Relaxed point defects in Ba2CuH5 (Ama2)

Each is one defect in a periodic cell, named by the atoms that it adds and removes. Nearby atoms may have rearranged, and its site needn't be the most stable one. Unless it was free, the lattice is the bulk crystal's, which may come from another functional.

One H vacancy (Ba16Cu8H39, charge +1), loosely relaxed in r2SCAN+rVV10:
63
Lattice="0 7.107 6.9445 -7.8088 -7.107 2.3148 7.8088 -7.107 2.3148" pbc="T T T"
H 1.957 -5.351 2.038
H -5.852 -5.206 2.122
H 3.307 -2.274 2.147
Ba -2.061 -3.066 2.157
H 0.587 -2.26 2.171
Ba -3.92 -7.081 2.309
Cu 1.955 -1.496 2.566
H 0.645 -9.307 3.666
H 3.261 -9.316 3.661
H -0.607 -4.903 3.728
H 4.501 -4.897 3.735
H 1.941 -7.002 4.125
H -3.282 -4.9 4.111
H 7.186 -4.897 4.121
H -1.914 -7.218 4.306
H 5.806 -7.214 4.287
Cu 1.956 -8.625 4.352
Ba 1.95 -4.174 4.368
H -1.968 -1.833 4.444
Ba -0.125 0.125 4.435
Ba -1.864 -10.179 4.463
Cu -1.839 -5.585 4.523
Cu 5.74 -5.583 4.519
Ba -5.854 -4.009 4.517
H 1.959 -1.539 4.47
H 1.959 1.87 4.495
H -5.856 -6.989 4.593
H 1.972 -8.766 5.946
H -1.708 -5.455 6.114
H 5.629 -5.462 6.114
H -3.304 2.252 6.229
H -4.555 -2.251 6.326
H -7.161 -2.243 6.327
H -0.624 2.219 6.342
Cu 1.951 -1.507 6.352
H -1.966 -0.11 6.604
H 1.96 -5.319 6.678
H 1.93 0.095 6.652
H -1.93 -8.937 6.765
Ba 0.052 -7.154 6.842
Ba 3.865 -7.153 6.845
Ba -3.774 -6.973 6.781
Ba -1.99 -3.059 6.8
Ba 5.887 -3.067 6.79
H 0.627 -2.32 6.787
H 3.302 -2.251 6.833
Ba 1.962 3.093 6.798
Cu -5.855 -1.491 6.946
Cu -2.01 1.518 6.869
H -2.013 1.572 8.471
H -0.597 -4.843 8.553
H -5.844 -1.575 8.561
H -3.274 -4.873 8.655
H -1.94 -7.203 8.925
H 1.941 -6.972 8.983
Ba 1.948 -3.995 8.965
Ba -0.011 -0.049 8.986
Ba 3.92 -0.039 8.993
H -2.041 -1.822 9.08
H 5.963 -1.833 9.079
Cu -1.89 -5.576 9.196
H -1.878 -5.528 10.8
Ba 0.025 -7.075 11.545

One H vacancy (Ba16Cu8H39, charge -1), relaxed in r2SCAN+rVV10:
63
Lattice="0 7.107 6.9445 -7.8088 -7.107 2.3148 7.8088 -7.107 2.3148" pbc="T T T"
H 0.665 -2.236 1.736
H 1.95 -5.25 2.123
H -5.93 -5.233 2.166
Ba -1.883 -3.072 2.201
Cu 2.027 -1.496 2.252
H -4.463 -9.324 3.931
H 0.667 -9.342 3.868
H -3.26 -4.909 3.863
H 4.552 -4.835 3.937
H 2.099 -1.587 3.857
H 3.31 -9.308 4.101
H 7.232 -4.88 4.065
H -0.606 -4.82 4.056
H -1.954 -7.216 4.325
H 5.826 -7.232 4.281
H -5.837 -6.973 4.313
H 1.945 -6.977 4.29
Ba -1.854 -10.184 4.438
Ba -5.735 -4.006 4.489
Ba 1.994 -4.042 4.499
H -2.006 -1.821 4.453
Ba 0.037 -0.002 4.479
H 1.974 1.846 4.451
Cu 1.904 -8.597 4.573
Cu -1.955 -5.591 4.566
Cu 5.835 -5.604 4.558
H 0.635 -2.197 5.821
H -3.232 2.217 6.125
H 1.858 -8.667 6.179
H 5.839 -5.551 6.165
H -1.988 -5.464 6.167
H -0.568 2.244 6.327
H -4.481 -2.206 6.454
H -1.918 -0.104 6.592
H -1.979 -8.957 6.757
Ba 3.89 -7.12 6.846
H 1.902 -5.286 6.776
Ba 5.912 -3.103 6.789
Ba -1.695 -2.998 6.817
H 3.184 -2.393 6.802
H 1.929 0.023 6.786
Cu -1.949 1.521 6.846
Ba 2.037 3.103 6.782
Ba -3.873 -7.076 6.867
Ba -0.033 -7.072 6.901
Cu 1.705 -1.633 6.947
Cu -5.892 -1.495 6.898
H -2.007 1.615 8.445
H 0.643 -9.358 8.548
H -3.265 -4.873 8.544
H -5.965 -1.561 8.505
H 5.688 1.551 8.541
H 1.931 -6.977 8.948
H -0.574 -4.931 8.856
H -1.999 -7.231 8.955
Ba 2.092 -4.016 9.117
H 5.832 -1.872 9.08
H -2.02 -1.8 9.088
Ba 3.797 -0.105 9.086
Ba -3.933 0.006 9.117
Ba -0.031 0.047 9.136
Cu -2.009 -5.6 9.255
Ba -0.051 -7.052 11.483

One Ba vacancy (Ba15Cu8H40, charge -2), relaxed in r2SCAN+rVV10:
63
Lattice="0 7.107 6.9445 -7.8088 -7.107 2.3148 7.8088 -7.107 2.3148" pbc="T T T"
H 2.007 -5.362 2.133
H -4.763 -4.66 2.098
Ba -2.169 -3.24 2.135
H 0.697 -2.523 2.08
Cu 2.065 -1.617 2.33
H 0.673 -9.388 3.845
H -0.669 -4.902 3.797
H -4.497 -9.439 3.901
H 2.18 -1.622 3.941
H -1.972 1.575 3.906
H 4.476 -4.802 4.014
H 3.341 -8.959 4.239
H 7.077 -4.556 4.222
H -2.033 -7.215 4.27
Ba 0.022 -0.085 4.313
H 5.783 -7.164 4.368
H -5.776 -7.071 4.403
H 1.764 -6.9 4.353
H -3.285 -4.837 4.357
Ba -5.91 -4.052 4.4
H -1.941 -1.92 4.369
H 1.888 1.863 4.402
Ba -1.907 -10.112 4.522
Ba 1.853 -4.068 4.466
Cu 1.824 -8.514 4.585
Cu -1.873 -5.62 4.607
Cu 5.815 -5.517 4.608
H -3.253 2.024 6.082
H 1.752 -8.689 6.177
H -1.695 -5.508 6.191
H -4.547 -2.37 6.197
H 0.605 -2.215 6.268
H 3.251 -2.344 6.363
H -1.856 -0.217 6.447
H 1.935 0.141 6.448
H -0.629 2.249 6.37
Ba 3.9 -7.18 6.733
H -1.933 -8.856 6.807
Ba -3.849 -6.99 6.794
H 1.981 -5.269 6.789
Ba -1.982 -3.051 6.779
Ba 5.897 -3.089 6.809
Cu 1.949 -1.449 6.821
Cu -1.94 1.378 6.798
Ba 1.925 3.018 6.832
Cu -5.809 -1.615 6.887
Ba 0.043 -7.068 7.164
H 1.989 -1.435 8.441
H -2.064 1.421 8.406
H 0.659 -9.404 8.521
H -5.957 -1.67 8.469
H -3.296 -4.789 8.567
H -0.629 -4.707 8.609
H -2.1 -7.113 8.924
H 2.161 -7.079 8.921
Ba 2.244 -3.879 9.025
H 4.804 -2.424 9.041
H -2.035 -1.786 9.061
Ba -0.034 -0.006 9.133
Cu -1.968 -5.473 9.236
Ba -4.082 -0.047 9.157
Ba 4.057 0.046 9.157
H -1.876 -5.432 10.826

One Ba vacancy (Ba15Cu8H40, charge -1, atomic moments summing to 0.7 μB), relaxed in r2SCAN+rVV10:
63
Lattice="0 7.107 6.9445 -7.8088 -7.107 2.3148 7.8088 -7.107 2.3148" pbc="T T T"
H 1.989 -5.357 2.092
H -4.722 -4.653 2.09
Ba -2.172 -3.261 2.12
H 0.688 -2.511 2.151
Cu 2.049 -1.606 2.299
H -0.669 -4.917 3.713
H 0.698 -9.38 3.785
H -4.488 -9.43 3.895
H 2.178 -1.612 3.916
H -1.94 1.539 3.886
H 4.47 -4.778 4.097
H -2.045 -7.209 4.222
H 1.815 -6.905 4.285
Ba 0.052 -0.099 4.292
H 3.344 -8.955 4.383
H -5.734 -7.066 4.431
H 5.769 -7.149 4.43
H -3.254 -4.821 4.411
H 7.077 -4.503 4.354
Ba 1.82 -4.102 4.449
Ba -5.876 -4.034 4.398
H -1.957 -1.916 4.357
H 1.92 1.852 4.378
Ba -1.87 -10.064 4.501
Cu 1.789 -8.503 4.593
Cu -1.836 -5.626 4.574
Cu 5.847 -5.528 4.58
H -3.266 2.027 6.027
H 1.646 -8.667 6.181
H -1.602 -5.518 6.153
H 0.597 -2.227 6.226
H -4.542 -2.372 6.283
H 3.243 -2.411 6.322
H -7.142 -2.342 6.293
H -0.615 2.256 6.323
H -1.831 -0.227 6.435
H 1.934 0.122 6.415
Ba 3.861 -7.207 6.728
Cu 1.969 -1.478 6.73
Cu -1.937 1.381 6.69
H -1.914 -8.835 6.81
Ba -3.819 -6.968 6.779
H 1.944 -5.29 6.79
Ba -1.964 -3.071 6.771
Ba 5.866 -3.071 6.798
Ba 1.936 3.029 6.782
Cu -5.816 -1.598 6.93
Ba 0.031 -7.055 7.294
H -2.059 1.432 8.295
H 1.979 -1.455 8.351
H -6.028 -1.598 8.52
H -3.293 -4.795 8.59
H -0.646 -4.698 8.724
H -2.135 -7.128 9.005
H 2.199 -7.071 8.957
Ba 2.25 -3.893 9.022
H 4.758 -2.44 9.048
H -2.025 -1.783 9.038
Ba -4.062 -0.037 9.129
Ba -0.033 -0.003 9.059
Ba 3.989 0.021 9.202
Cu -1.998 -5.487 9.307
H -1.94 -5.426 10.911

One Cu vacancy (Ba16Cu7H40, charge -1), relaxed in r2SCAN+rVV10:
63
Lattice="0 7.107 6.9445 -7.8088 -7.107 2.3148 7.8088 -7.107 2.3148" pbc="T T T"
H 0.626 -2.217 1.677
H -5.844 -5.217 2.042
H 1.965 -5.195 2.218
Ba -1.936 -3.046 2.178
Cu 1.956 -1.476 2.276
H -3.284 -4.844 3.931
H 1.964 -1.581 3.881
H -1.811 1.476 3.863
H -4.532 -9.328 3.981
H 0.602 -9.337 4.014
H 3.303 -9.341 4.037
H 7.194 -4.832 3.962
H -0.64 -4.908 4.087
H 4.547 -4.899 4.08
H -1.962 -7.256 4.203
H 5.849 -7.251 4.206
H -5.863 -6.973 4.279
H 1.943 -6.977 4.336
H -2.009 -1.812 4.446
Ba -1.973 -10.145 4.499
Ba -5.848 -4.052 4.458
H 1.962 1.857 4.455
Cu 1.95 -8.608 4.596
Cu -2.012 -5.658 4.562
Cu 5.915 -5.654 4.568
Ba 1.95 -4.001 4.565
Ba 0.05 -0.08 4.746
Ba 3.854 -0.079 4.764
H 1.955 -8.686 6.201
H -2.098 -5.634 6.171
H 3.555 -2.46 6.215
H 0.348 -2.444 6.218
H -4.541 -2.216 6.221
H -0.614 2.233 6.348
H -3.287 2.263 6.28
H -2.007 -0.097 6.663
H -1.897 -8.91 6.763
Ba -0.003 -7.073 6.818
Ba 3.907 -7.07 6.814
H 1.953 -5.273 6.779
Ba -2.068 -3.149 6.751
Ba 5.974 -3.146 6.751
Cu -5.863 -1.505 6.843
H 1.931 0.441 6.759
Cu -1.979 1.537 6.92
Ba 1.944 3.084 6.851
H -5.855 -1.582 8.443
H 0.637 -9.328 8.515
H -1.948 1.613 8.517
H -0.617 -4.848 8.592
H 1.976 -1.509 8.626
H -3.293 -4.883 8.676
H 1.939 -6.986 8.905
H -1.921 -7.207 8.989
Ba 1.95 -3.881 8.991
H -1.947 -1.868 9.043
H 5.875 -1.861 9.045
Ba -3.907 0.018 9.123
Ba 0.061 -0.021 9.091
Ba 3.865 -0.006 9.107
Cu -1.919 -5.571 9.238
H -1.922 -5.488 10.836
Ba 0.017 -7.083 11.451

One interstitial H atom (Ba16Cu8H41, charge +1), loosely relaxed in r2SCAN+rVV10:
65
Lattice="0 7.107 6.9445 -7.8088 -7.107 2.3148 7.8088 -7.107 2.3148" pbc="T T T"
H 0.671 -2.247 1.676
H -5.822 -5.34 2.123
H 1.985 -5.239 2.202
Ba -1.86 -3.084 2.238
Cu 1.988 -1.521 2.291
H -3.268 -4.881 3.914
H 7.236 -4.86 3.929
H 2.017 -1.605 3.895
H -1.762 1.624 3.902
H -4.51 -9.35 3.965
H -0.585 -4.9 4.104
H 4.554 -4.884 4.123
H 0.629 -9.456 4.354
H 3.352 -9.418 4.367
H -1.941 -7.224 4.364
H 5.893 -7.211 4.38
H -5.836 -6.996 4.352
H 1.964 -7.001 4.445
Ba -1.973 -10.192 4.541
Cu 1.976 -8.61 4.493
Ba -5.819 -4.129 4.456
H -1.892 -1.843 4.513
H 1.982 1.83 4.478
Cu -1.985 -5.592 4.605
Cu 5.953 -5.578 4.618
Ba 1.99 -4.03 4.562
Ba 0.059 -0.015 4.616
H -2.033 -5.499 6.206
H -3.253 2.223 6.22
H 2.022 -8.629 6.308
H -7.171 -2.3 6.256
H -4.497 -2.358 6.414
H 0.66 -2.251 6.438
H -0.579 2.247 6.448
H 3.303 -2.274 6.521
H -1.94 -0.108 6.67
H -1.947 -8.935 6.826
Ba -0.057 -7.04 6.816
Ba 4.06 -7.03 6.795
H 1.992 -5.31 6.801
Ba 5.913 -3.07 6.846
Cu -5.842 -1.526 6.758
H 1.972 0.111 6.784
Ba 2.011 3.094 6.82
Ba -1.912 -3.094 6.858
Cu -1.963 1.521 6.927
Ba -3.886 -7.106 6.953
Cu 1.967 -1.516 7.066
H 2.003 -8.65 7.244
H -5.896 -1.59 8.368
H -2.033 1.602 8.525
H -0.564 -4.902 8.6
H -3.244 -4.866 8.68
H 1.964 -1.575 8.708
H 1.993 -7.022 8.874
H -1.909 -7.216 8.999
Ba 1.994 -4.087 9.136
H -1.887 -1.846 9.139
Cu -1.894 -5.584 9.25
H 5.849 -1.839 9.15
Ba -3.895 -0.057 9.184
Ba -0.026 0.061 9.181
Ba 3.969 0.064 9.218
H -1.869 -5.497 10.845
Ba 0.021 -7.112 11.518

One interstitial H atom (Ba16Cu8H41, charge -1), loosely relaxed in r2SCAN+rVV10:
65
Lattice="0 7.107 6.9445 -7.8088 -7.107 2.3148 7.8088 -7.107 2.3148" pbc="T T T"
H 0.609 -2.249 1.563
H -5.962 -5.234 2.095
H 1.997 -5.239 2.097
Ba -1.966 -3.041 2.198
H 3.256 -2.189 2.169
Cu 1.804 -1.467 2.31
H 3.275 -9.35 3.948
H -3.329 -4.861 3.906
H 4.495 -4.858 3.9
H 1.677 -1.514 3.91
H -0.612 -4.885 3.95
H 7.166 -4.852 3.951
H -2 -7.216 4.133
Ba -1.965 -10.164 4.325
H 5.827 -7.179 4.339
H -5.927 -6.965 4.293
H 1.967 -6.946 4.305
H 0.609 -9.278 4.351
Ba -5.884 -3.973 4.423
Ba 1.967 -3.98 4.444
H 1.93 1.887 4.422
Cu -1.988 -5.594 4.499
H -1.979 -1.808 4.515
Cu 2.039 -8.555 4.623
Cu 5.819 -5.537 4.556
Ba -0.085 0.105 4.626
H -1.993 -5.546 6.097
H 2.12 -8.622 6.228
H 5.811 -5.429 6.156
H 3.29 -2.211 6.188
H -4.589 -2.232 6.335
H 0.626 -2.227 6.329
H -3.329 2.275 6.393
H -0.612 2.292 6.418
H 1.955 0.154 6.585
H -1.976 -8.969 6.685
Ba -3.958 -7.158 6.728
Ba -0.007 -7.136 6.725
H 1.916 -5.214 6.738
H -1.995 -0.079 6.733
Ba 5.838 -3.028 6.812
Cu -5.966 -1.481 6.824
Cu 1.989 -1.472 6.837
Ba 2.215 3.171 6.775
Ba 3.906 -7.017 6.917
Ba -1.986 -3.123 6.923
Cu -1.972 1.567 6.962
H -3.312 -5.125 8.439
H -6.014 -1.55 8.433
H 2.051 -1.54 8.447
H 0.558 -9.327 8.463
H -0.653 -5.128 8.463
H -1.971 1.597 8.567
H -1.994 -7.373 8.928
H 1.871 -6.96 8.898
H -0.635 -2.446 9.037
Cu -1.99 -5.752 9.124
Ba 1.654 -3.928 9.093
H -3.328 -2.436 9.052
H 5.838 -1.823 9.105
Ba 0.043 0.028 9.113
Ba -4.013 0.056 9.082
Ba 3.909 0.02 9.183
H -1.982 -5.52 10.706
Ba -0.048 -7.082 11.484

One interstitial Ba atom (Ba17Cu8H40, charge +2), loosely relaxed in r2SCAN+rVV10:
65
Lattice="0 7.107 6.9445 -7.8088 -7.107 2.3148 7.8088 -7.107 2.3148" pbc="T T T"
H 3.152 -2.356 1.675
H 0.524 -2.311 2.028
H 1.938 -5.255 2.076
H -5.721 -5.366 2.245
Ba -2.078 -3.039 2.277
Cu 1.898 -1.533 2.338
Ba -3.964 -7.05 2.937
H 3.294 -9.288 3.702
H 2.191 -1.473 3.9
H 4.496 -4.928 4.043
H 0.615 -9.47 4.137
H -0.625 -4.69 4.137
H 1.899 -7.079 4.254
H 5.865 -7.137 4.299
Ba 1.986 -3.895 4.295
Ba 0.043 -0.047 4.336
Ba -2.018 -10.248 4.39
H -1.766 -7.164 4.393
H -6.125 -7.015 4.368
Cu 6.025 -5.475 4.413
H -3.312 -4.879 4.374
Cu 2.007 -8.744 4.503
Ba -6.075 -4.069 4.548
H -2.266 -1.531 4.497
H 1.835 1.784 4.503
Cu -1.858 -5.537 4.739
H 0.724 -2.101 5.748
H -0.596 -11.916 5.905
H -3.183 1.775 5.933
H 6.139 -5.339 6.009
H 2.328 -8.774 6.091
Ba 3.803 -6.652 6.091
H -1.767 -5.678 6.334
H 3.269 -2.234 6.511
H -5.039 -2.83 6.568
H -2.081 -8.987 6.734
H 1.494 -5.055 6.722
H -1.037 0.321 6.673
Ba 0.045 -7.391 6.768
Cu 1.831 -1.584 6.841
Ba -3.217 -1.06 6.758
H 1.952 0.062 6.813
H -0.885 2.982 6.834
Ba 1.842 3.125 6.754
Ba 5.755 -3.004 6.871
Cu -6.062 -1.586 6.92
Cu -1.846 1.709 6.887
Ba -3.882 -6.944 7.043
Ba -0.858 -3.573 7.11
H 1.197 -2.068 8.253
H -5.613 -1.383 8.446
H -2.411 1.461 8.381
H 2.189 -7.24 8.528
H 5.729 1.482 8.607
H -3.044 -4.707 8.685
H 0.303 -9.176 8.825
H -2.039 -1.758 8.907
H -2.018 -7.277 8.992
Ba 3.78 -0.077 8.985
H -0.338 -5.2 9.119
Ba 2.274 -4.238 9.234
H 5.709 -1.796 9.168
Ba -0.006 0.107 9.189
Cu -1.898 -5.686 9.326
Ba -0.062 -7.16 11.445

One interstitial Cu atom (Ba16Cu9H40, charge +1), loosely relaxed in r2SCAN+rVV10:
65
Lattice="0 7.107 6.9445 -7.8088 -7.107 2.3148 7.8088 -7.107 2.3148" pbc="T T T"
H 0.635 -2.369 1.573
H -5.932 -5.325 2.033
H 1.939 -5.262 2.126
Cu 1.909 -1.586 2.213
Ba -3.952 -7.055 2.311
Ba -1.971 -2.966 2.284
Ba -0.093 -6.959 2.388
H 7.06 -5.067 3.668
H 1.926 -1.646 3.813
H -1.824 1.623 3.773
H 4.482 -4.944 3.948
H -4.514 -9.362 3.995
H 3.257 -9.308 3.985
H 0.59 -9.368 4.148
H -3.552 -4.619 4.184
Ba -6.363 -3.911 4.188
H 5.783 -7.295 4.332
H -6.002 -7.069 4.259
H 1.891 -6.933 4.286
H -0.717 -4.755 4.305
Ba -2.01 -10.352 4.382
H -2.097 -7.026 4.514
Cu 5.833 -5.663 4.511
Ba 2.003 -4.063 4.484
Ba 3.981 -0.297 4.527
Ba -3.793 -0.033 4.505
Ba 0.098 0.073 4.476
Cu 1.947 -8.544 4.568
H -1.745 -1.733 4.554
Cu -2.144 -5.406 4.736
Cu -4.039 -4.336 5.87
H 0.755 -2.18 5.98
H 1.989 -8.586 6.192
H -4.442 -2.703 6.197
H -3.225 2.192 6.178
H -2.541 -5.142 6.329
H -7.177 -2.295 6.314
H -0.568 2.236 6.314
H -5.341 -5.159 6.462
H 2.042 0.124 6.535
H 3.306 -2.255 6.577
H -1.745 -9.101 6.71
H -1.89 -0.085 6.726
Ba -0.003 -7.042 6.809
H 1.989 -5.267 6.776
Ba 5.881 -3.108 6.831
Cu -5.765 -1.659 6.805
Ba 2.057 3.021 6.755
Cu 1.884 -1.485 6.882
Cu -1.925 1.546 6.925
Ba -1.553 -2.85 6.991
H -5.636 -1.681 8.404
H 1.598 -1.583 8.451
H 5.924 1.391 8.524
H -2.043 1.707 8.525
H -0.525 -4.921 8.701
H -1.917 -7.263 8.849
H 2.11 -7.147 8.822
H -3.146 -4.681 8.945
Ba 2.092 -4.014 9.099
H 5.781 -1.89 9.114
Ba -7.78 -0.168 9.072
Ba 3.848 -0.043 9.123
Cu -1.891 -5.667 9.229
H -1.955 -1.685 9.214

H in place of one Ba atom (Ba15Cu8H41, charge -1), loosely relaxed in r2SCAN+rVV10:
64
Lattice="0 7.107 6.9445 -7.8088 -7.107 2.3148 7.8088 -7.107 2.3148" pbc="T T T"
H 0.627 -2.319 1.739
H 3.3 -2.341 1.877
H -5.895 -5.305 1.98
H 1.946 -5.306 2.095
Ba -1.948 -3.111 2.159
Ba -7.774 -7.056 2.336
Ba -3.952 -6.989 2.393
Cu 1.941 -1.585 2.367
H 0.564 -9.376 3.84
H 4.456 -4.914 3.791
H 3.373 -9.347 3.948
H -0.512 -4.948 3.875
Cu 1.954 -8.612 4.036
H 1.881 -1.61 3.99
H -3.144 -4.85 4.109
H 7.091 -4.892 4.174
H -1.869 -7.259 4.307
H 5.752 -7.253 4.301
H -5.888 -7.094 4.403
H 1.932 -7.064 4.445
H -1.837 -1.848 4.422
Ba 0.005 0.183 4.37
Ba -1.89 -10.193 4.488
Ba 1.981 -4.082 4.481
Ba -3.953 -0.206 4.5
Cu -1.806 -5.629 4.57
Cu 5.698 -5.621 4.551
H 1.98 1.838 4.568
H 1.915 -9.354 6.059
H -3.305 2.19 6.122
H -1.759 -5.588 6.174
H 5.577 -5.564 6.152
H -0.63 2.242 6.34
H 3.311 -2.31 6.519
H -4.454 -2.066 6.538
H -1.901 -0.122 6.518
H 0.653 -2.446 6.635
H 1.987 -5.435 6.686
Ba -2.016 -3.121 6.742
H 1.907 0.062 6.693
H 1.893 -9.474 6.847
H -2.002 -8.955 6.752
Ba 0.048 -7.247 6.842
Ba -3.934 -7.023 6.76
Ba 5.925 -3.116 6.755
Cu -2.018 1.488 6.803
Ba 1.972 3.17 6.755
Cu 1.955 -1.539 6.997
Cu -5.848 -1.4 7.002
H -0.593 -4.921 8.449
H -2.08 1.588 8.403
H -3.275 -4.895 8.625
H -5.813 -1.456 8.615
H 1.984 -1.531 8.719
H 1.954 -6.947 8.835
H 0.523 -9.125 8.917
H -2.002 -7.233 8.874
Ba 1.969 -4.126 8.989
Ba -0.088 0.012 8.999
Ba 3.997 0.032 9.018
Cu -1.889 -5.615 9.128
H -2.058 -1.853 9.054
H 5.902 -1.864 9.056
H -1.814 -5.494 10.724

Ba in place of one H atom (Ba17Cu8H39, charge -1), loosely relaxed in r2SCAN+rVV10:
64
Lattice="0 7.107 6.9445 -7.8088 -7.107 2.3148 7.8088 -7.107 2.3148" pbc="T T T"
H 0.649 -2.211 1.625
H -5.846 -5.443 1.983
Ba -1.859 -3.193 2.008
Cu 2.019 -1.534 2.224
H 1.933 -5.358 2.348
Ba 3.995 -6.946 2.431
H -3.153 -5.016 3.738
H 0.648 -9.354 3.803
H -0.553 -5.001 3.794
H 1.989 -1.622 3.81
H -4.448 -9.405 4.018
H -1.811 1.728 4.022
H 3.273 -9.436 4.109
Ba -5.55 -4.106 4.095
H -5.749 -7.046 4.19
H 4.518 -4.839 4.218
H 7.234 -4.575 4.194
H -1.877 -7.307 4.344
H 1.941 -7.016 4.335
Ba 0.386 3.028 4.345
H 5.94 -7.11 4.421
H -1.98 -2.027 4.392
Cu -1.854 -5.667 4.488
Ba 1.804 -4.053 4.532
Ba -0.05 -0.283 4.49
Ba -1.872 -10.109 4.631
Cu 1.903 -8.641 4.556
Cu 5.962 -5.48 4.7
H 3.032 -2.076 5.775
H -4.654 -2.226 5.881
H -1.892 -5.484 6.078
H 1.794 -8.735 6.156
H -1.943 -0.127 6.504
H -3.387 2.139 6.499
H 1.771 0.124 6.624
H -0.815 2.71 6.602
Ba 3.912 -7.135 6.736
H 0.536 -2.265 6.658
Ba -3.96 -7.006 6.795
H 2.009 -5.273 6.782
Ba -2.272 -3.136 6.847
Cu -5.73 -1.416 6.767
H 5.66 -0.105 6.791
Cu -1.893 1.485 6.834
H -2.017 -8.924 6.946
Ba -0.057 -7.125 6.885
Cu 1.987 -1.493 6.858
Ba 5.065 -2.912 7.017
Ba 1.984 2.972 7.162
H -5.582 -1.861 8.309
H 2.613 -1.789 8.304
H -0.71 -4.961 8.536
H -1.842 1.425 8.46
H -3.334 -4.861 8.764
H 0.443 -8.714 8.892
H 2.205 -6.902 8.995
Ba -7.745 -0.242 9.022
Ba 1.782 -4.105 9.101
H -1.898 -1.913 9.108
Ba -3.824 -0.057 9.091
Ba 0.09 -0.126 9.068
H 5.663 -1.751 9.168
Cu -1.995 -5.587 9.32
H -1.768 -5.478 10.912

Ba in place of one H atom (Ba17Cu8H39, charge -3), loosely relaxed in r2SCAN+rVV10:
64
Lattice="0 7.107 6.9445 -7.8088 -7.107 2.3148 7.8088 -7.107 2.3148" pbc="T T T"
H 0.669 -2.18 1.562
H -5.81 -5.417 1.976
Ba -1.81 -3.199 2.053
Cu 2.034 -1.534 2.206
H 1.93 -5.294 2.311
Ba 3.955 -6.99 2.453
H 0.717 -9.328 3.737
H -3.12 -5.016 3.75
H 1.982 -1.679 3.799
H -0.534 -4.96 3.866
H -4.331 -9.28 4.046
H 4.608 -4.791 4.032
H -1.832 1.703 3.995
Ba -5.483 -4.046 4.051
H 3.345 -9.313 4.208
H 7.301 -4.739 4.178
H -1.843 -7.319 4.27
H -5.745 -7.019 4.264
H 1.953 -6.973 4.32
H 5.902 -7.15 4.419
H -2.108 -2.007 4.396
Ba 0.421 2.94 4.362
Cu -1.831 -5.696 4.493
Ba -0.077 -0.34 4.46
Ba -1.739 -10.118 4.579
Cu 1.895 -8.592 4.568
Ba 1.882 -4.097 4.629
Cu 5.928 -5.508 4.688
H 3.076 -2.079 5.859
H -1.924 -5.564 6.086
H 1.756 -8.69 6.174
H -4.754 -2.401 6.164
H -3.322 2.13 6.246
H 0.554 -2.259 6.544
H -1.945 -0.152 6.528
H 1.79 0.139 6.56
H 5.66 -0.091 6.702
H -0.615 2.462 6.671
H -2.11 -8.915 6.839
Ba 3.85 -7.099 6.795
Ba -4.011 -7.029 6.754
H 1.767 -5.375 6.808
Ba -2.133 -3.167 6.781
Cu -1.915 1.478 6.837
Ba 5.229 -2.879 6.919
Cu 1.98 -1.474 6.862
Cu -5.811 -1.435 6.899
Ba -0.12 -7.17 6.978
Ba 2.109 3.079 7.12
H 2.34 -1.649 8.403
H -5.715 -1.641 8.501
H -1.911 1.454 8.456
H -3.313 -4.886 8.575
H 5.871 1.63 8.576
H -0.666 -4.94 8.666
H 0.356 -8.791 8.988
H 2.133 -6.938 8.986
Ba 0.084 -0.067 9.035
Ba 1.919 -4.128 9.056
H -1.879 -1.917 9.051
Ba -7.793 -0.132 9.109
Ba -3.809 -0.064 9.127
H 5.681 -1.769 9.159
Cu -2.038 -5.581 9.291

Ba in place of one Cu atom (Ba17Cu7H40, charge +1), loosely relaxed in r2SCAN+rVV10:
64
Lattice="0 7.107 6.9445 -7.8088 -7.107 2.3148 7.8088 -7.107 2.3148" pbc="T T T"
H 1.966 -5.496 1.935
H 0.662 -2.403 1.916
H 3.225 -2.413 1.886
Ba -1.946 -3.046 2.29
H -5.845 -5.372 2.366
Cu 1.954 -1.508 2.351
H -0.613 -5.019 3.815
H 4.506 -5.023 3.823
Ba 1.942 -4.185 3.992
H 1.964 -1.542 4.036
H -3.303 -4.863 4.053
H 7.207 -4.846 4.105
H 0.618 -9.41 4.219
H 3.249 -9.459 4.251
H 5.907 -7.23 4.348
H 1.944 -6.962 4.301
H -2.014 -7.232 4.357
H -5.865 -7.025 4.393
Ba -0.112 0.063 4.419
H 1.965 1.887 4.373
Ba -5.846 -3.87 4.506
H -2.268 -1.705 4.465
Ba -1.995 -10.145 4.635
Cu -1.938 -5.596 4.553
Cu 5.836 -5.598 4.566
Cu 1.946 -8.56 4.672
H 3.967 -2.591 5.262
H 0.014 -2.593 5.361
H -1.837 -5.428 6.138
H 5.743 -5.445 6.156
H 1.957 -8.527 6.287
H -4.556 -2.11 6.325
H -0.633 2.232 6.255
H -3.304 2.363 6.34
H 1.89 0.296 6.444
Ba 2.026 -2.189 6.602
Ba -3.782 -7.024 6.733
Ba 6.076 -3.035 6.748
H -1.949 -0.071 6.664
Ba 1.944 2.997 6.741
H -1.609 -8.809 6.786
H 1.949 -4.843 6.759
Ba -2.145 -3.026 6.762
Ba 0.067 -6.931 6.918
Ba 3.834 -6.93 6.933
Cu -1.968 1.571 6.92
Cu -5.858 -1.433 6.99
H -1.979 1.629 8.516
H 0.659 -9.216 8.624
H -3.285 -4.877 8.575
H -0.623 -4.781 8.629
H -5.852 -1.596 8.588
H 1.976 -1.604 8.896
H -2.025 -7.189 8.989
H 1.935 -6.893 9.119
H -1.931 -1.892 9.125
H 5.858 -1.885 9.109
Cu -1.951 -5.545 9.241
Ba -3.883 -0.03 9.232
Ba -0.07 -0.027 9.241
Ba 7.801 -0.034 9.233
Ba 3.996 -0.019 9.259
Ba 1.911 -4.124 9.546
H -1.892 -5.473 10.837
